Relaxed structures: I4/mmm Ca4Bi2O(001) on F-43m GaN(110)

2 cells of Ca4Bi2O(001) on 3 of GaN(110), with [010] along [001]; the film is strained by +1.0% and −4.8% in the plane and +1.3% along its normal. The learned potential PET-MAD placed the film on the substrate, for up to three pairs of terminations. DFT then relaxed up to 6 Å on each side of the interface, with the rest of the substrate held and the rest of the film rigid, and the same atoms of each slab alone.

The strained slab of I4/mmm Ca4Bi2O(001) alone (12 Bi, 24 Ca and 6 O atoms), relaxed in r2SCAN+rVV10:
42
Lattice="0 4.4965 0 -9.5386 0 0 0 0 35.84" pbc="T T F"
Ca -7.952 1.653 6.984
Ca -3.183 1.653 6.981
Bi -5.567 3.901 7.181
Bi -0.799 3.901 7.181
O -7.952 1.653 9.487
O -3.183 1.653 9.49
Ca -5.566 1.653 9.55
Ca -0.798 1.653 9.55
Ca -7.951 3.901 9.576
Ca -3.182 3.901 9.576
Bi -5.566 3.901 11.94
Bi -0.797 3.901 11.94
Ca -7.952 1.653 12.338
Ca -3.182 1.653 12.338
Ca -5.568 3.902 15.176
Ca -0.798 3.902 15.176
Bi -7.951 1.654 15.576
Bi -3.182 1.654 15.576
Ca -5.565 1.653 17.924
Ca -0.796 1.653 17.924
Ca -7.951 3.902 17.928
O -5.566 3.901 17.927
Ca -3.182 3.902 17.928
O -0.797 3.901 17.927
Bi -7.951 1.653 20.278
Bi -3.182 1.653 20.278
Ca -5.567 3.901 20.676
Ca -0.798 3.901 20.676
Ca -7.952 1.653 23.514
Ca -3.183 1.653 23.514
Bi -5.566 3.902 23.914
Bi -0.797 3.902 23.914
O -7.952 1.652 26.343
Ca -5.568 1.654 26.278
O -3.183 1.652 26.343
Ca -0.798 1.654 26.278
Ca -7.952 3.899 26.252
Ca -3.183 3.899 26.252
Bi -5.571 3.901 28.68
Bi -0.802 3.901 28.68
Ca -7.955 1.653 28.838
Ca -3.186 1.653 28.838
